Relaxed structures from a DFT study of C on P's site next to S on P's site in InP (F-43m)

They can include metastable forms, forms that only their symmetry keeps from distorting, and reference structures, such as a clean host or a free molecule. Many lattices were held, and may come from another functional. Learned potentials proposed many of the starting structures, and made any amorphous part.

A supercell with the defect (1 C, 32 In, 30 P and 1 S atoms), relaxed in r2SCAN:
64
Lattice="0 0 11.8134 0 11.8135 0 -11.8135 0 0" pbc="T T T"
In -0.023 5.887 0.002
In -8.83 8.886 0.01
In -5.71 0.194 0.172
In -3.123 2.767 0.174
P -10.334 1.498 1.476
C -4.422 1.472 1.468
P -7.341 4.38 1.497
P -1.523 4.388 1.453
P -10.333 7.386 1.473
P -4.426 7.386 1.473
P -7.315 10.393 1.463
P -1.522 10.386 1.488
In -5.648 2.837 2.695
In -3.128 0.193 2.757
In -0.033 2.961 2.946
In -8.834 5.898 2.934
In -2.954 5.894 2.942
In -0.029 8.885 2.931
In -8.897 11.767 2.895
In -5.902 8.873 2.95
S -7.349 1.474 4.404
P -1.521 1.462 4.376
P -10.331 4.426 4.407
P -4.446 4.379 4.389
P -7.376 7.383 4.42
P -1.478 7.383 4.423
P -10.336 10.34 4.436
P -4.41 10.391 4.368
In -0.04 0.013 5.876
In -8.902 2.99 5.941
In -2.939 2.957 5.881
In -5.897 5.894 5.873
In -0.001 5.908 5.906
In -8.857 8.851 5.897
In -2.965 8.883 5.882
In -5.854 11.767 5.938
P -10.339 1.455 7.389
P -4.423 1.489 7.38
P -7.359 4.415 7.377
P -1.475 4.425 7.382
P -10.329 7.38 7.383
P -4.429 7.381 7.379
P -7.389 10.339 7.381
P -1.477 10.336 7.381
In -8.83 0.011 8.894
In -0.026 2.947 8.884
In -5.898 2.952 8.888
In -8.854 5.903 8.859
In -2.961 5.887 8.878
In -11.809 8.863 8.862
In -5.891 8.882 8.882
In -2.951 11.806 8.876
P -10.333 4.424 10.338
P -7.373 7.38 10.342
P -1.476 7.383 10.336
P -10.325 10.339 10.343
P -7.328 1.455 10.384
P -1.516 1.487 10.38
P -4.398 4.379 10.383
P -4.446 10.383 10.382
In -8.835 2.956 11.798
In -5.894 5.887 11.808
In -2.95 8.879 11.804
In -0.012 11.81 11.81

A supercell with the defect (1 C, 32 In, 30 P and 1 S atoms), relaxed in HSE06:
64
Lattice="0 0 11.8134 0 11.8135 0 -11.8135 0 0" pbc="T T T"
In -0.023 5.886 0.003
In -8.83 8.885 0.01
In -5.709 0.195 0.174
In -3.124 2.765 0.175
P -10.333 1.498 1.475
C -4.424 1.474 1.468
P -7.341 4.379 1.496
P -1.523 4.387 1.453
P -10.333 7.385 1.473
P -4.425 7.387 1.473
P -7.316 10.393 1.463
P -1.523 10.386 1.488
In -5.647 2.837 2.694
In -3.13 0.196 2.755
In -0.031 2.961 2.947
In -8.833 5.897 2.935
In -2.952 5.893 2.942
In -5.9 8.874 2.95
In -0.029 8.884 2.931
In -8.896 11.768 2.896
S -7.35 1.474 4.406
P -1.521 1.462 4.375
P -10.33 4.427 4.409
P -4.445 4.379 4.388
P -7.374 7.383 4.419
P -1.479 7.384 4.423
P -10.336 10.34 4.434
P -4.411 10.393 4.368
In -0.039 0.013 5.875
In -8.902 2.99 5.944
In -2.939 2.955 5.881
In -5.896 5.893 5.873
In -0.001 5.909 5.907
In -8.857 8.85 5.897
In -2.965 8.883 5.881
In -5.856 11.768 5.938
P -10.339 1.455 7.389
P -4.423 1.489 7.379
P -7.359 4.416 7.378
P -1.476 4.425 7.382
P -10.329 7.381 7.384
P -4.429 7.381 7.379
P -7.389 10.338 7.381
P -1.477 10.337 7.38
In -8.829 0.01 8.894
In -0.027 2.946 8.885
In -5.898 2.951 8.888
In -8.853 5.904 8.86
In -2.961 5.887 8.879
In -11.809 8.864 8.862
In -5.89 8.881 8.883
In -2.951 11.805 8.877
P -10.334 4.425 10.337
P -7.372 7.381 10.343
P -1.476 7.383 10.336
P -10.326 10.339 10.343
P -7.328 1.455 10.383
P -1.517 1.486 10.38
P -4.4 4.379 10.383
P -4.446 10.383 10.382
In -8.834 2.955 11.797
In -5.892 5.886 11.809
In -2.949 8.88 11.804
In -0.013 11.809 11.811

A supercell with the defect (1 C, 32 In, 30 P and 1 S atoms), relaxed in PBEsol:
64
Lattice="0 0 11.8134 0 11.8135 0 -11.8135 0 0" pbc="T T T"
In -0.024 5.887 0.003
In -8.831 8.886 0.009
In -5.707 0.195 0.175
In -3.124 2.765 0.178
P -10.336 1.5 1.472
C -4.424 1.474 1.467
P -7.34 4.379 1.497
P -1.526 4.387 1.452
P -10.335 7.387 1.472
P -4.425 7.387 1.474
P -7.314 10.394 1.46
P -1.527 10.389 1.488
In -5.648 2.836 2.696
In -3.132 0.197 2.755
In -0.033 2.962 2.946
In -8.834 5.898 2.933
In -2.953 5.893 2.943
In -5.902 8.875 2.95
In -0.029 8.888 2.929
In -8.895 11.771 2.896
S -7.346 1.473 4.404
P -1.523 1.46 4.373
P -10.331 4.427 4.405
P -4.444 4.378 4.389
P -7.374 7.383 4.419
P -1.478 7.385 4.422
P -10.337 10.341 4.435
P -4.409 10.393 4.364
In -0.039 0.013 5.876
In -8.902 2.988 5.941
In -2.938 2.954 5.881
In -5.897 5.893 5.874
In 0 5.908 5.905
In -8.857 8.85 5.896
In -2.966 8.883 5.882
In -5.858 11.768 5.936
P -10.34 1.454 7.392
P -4.422 1.489 7.381
P -7.357 4.415 7.379
P -1.476 4.424 7.382
P -10.33 7.381 7.383
P -4.429 7.38 7.381
P -7.389 10.336 7.383
P -1.478 10.337 7.38
In -8.828 0.011 8.895
In -0.027 2.947 8.884
In -5.897 2.951 8.89
In -8.854 5.903 8.859
In -2.961 5.886 8.878
In -11.81 8.864 8.86
In -5.89 8.882 8.884
In -2.951 11.805 8.877
P -10.334 4.425 10.338
P -7.371 7.379 10.343
P -1.476 7.383 10.336
P -10.327 10.339 10.342
P -7.324 1.451 10.386
P -1.519 1.488 10.383
P -4.394 4.376 10.385
P -4.447 10.385 10.384
In -8.833 2.955 11.796
In -5.889 5.885 11.81
In -2.95 8.879 11.804
In -0.013 11.809 11.811

A supercell with the defect (1 C, 32 In, 30 P and 1 S atoms), relaxed in RPBE:
64
Lattice="0 0 11.8134 0 11.8135 0 -11.8135 0 0" pbc="T T T"
In -0.023 5.887 0.002
In -8.83 8.886 0.012
In -5.71 0.192 0.172
In -3.122 2.766 0.175
P -1.526 4.388 1.449
P -10.335 1.501 1.474
C -4.424 1.472 1.469
P -7.342 4.378 1.501
P -10.335 7.387 1.472
P -4.426 7.386 1.473
P -7.313 10.394 1.459
P -1.524 10.387 1.49
In -5.655 2.834 2.701
In -3.127 0.194 2.757
In -0.034 2.964 2.946
In -8.833 5.901 2.931
In -2.955 5.892 2.943
In -5.901 8.875 2.95
In -0.03 8.886 2.93
In -8.898 11.768 2.894
S -7.348 1.477 4.404
P -1.522 1.459 4.374
P -10.33 4.428 4.405
P -4.449 4.378 4.39
P -7.373 7.383 4.419
P -1.479 7.382 4.423
P -10.337 10.34 4.436
P -4.406 10.392 4.365
In -0.039 0.014 5.875
In -8.903 2.99 5.942
In -2.937 2.957 5.881
In -5.895 5.894 5.874
In 0 5.909 5.906
In -8.858 8.849 5.896
In -2.966 8.883 5.881
In -5.854 11.767 5.938
P -10.339 1.452 7.391
P -4.421 1.491 7.381
P -7.357 4.415 7.379
P -1.475 4.425 7.383
P -10.329 7.381 7.385
P -4.428 7.381 7.38
P -7.39 10.337 7.381
P -1.478 10.337 7.379
In -8.829 0.011 8.894
In -0.026 2.945 8.883
In -5.897 2.951 8.89
In -8.852 5.903 8.859
In -2.962 5.887 8.879
In -11.81 8.866 8.86
In -5.892 8.881 8.882
In -2.952 11.805 8.877
P -10.333 4.424 10.337
P -7.372 7.38 10.344
P -1.476 7.384 10.335
P -10.325 10.339 10.343
P -7.325 1.449 10.385
P -1.518 1.489 10.381
P -4.393 4.378 10.385
P -4.45 10.383 10.381
In -8.833 2.956 11.795
In -5.893 5.884 11.81
In -2.951 8.879 11.803
In -0.012 11.81 11.811
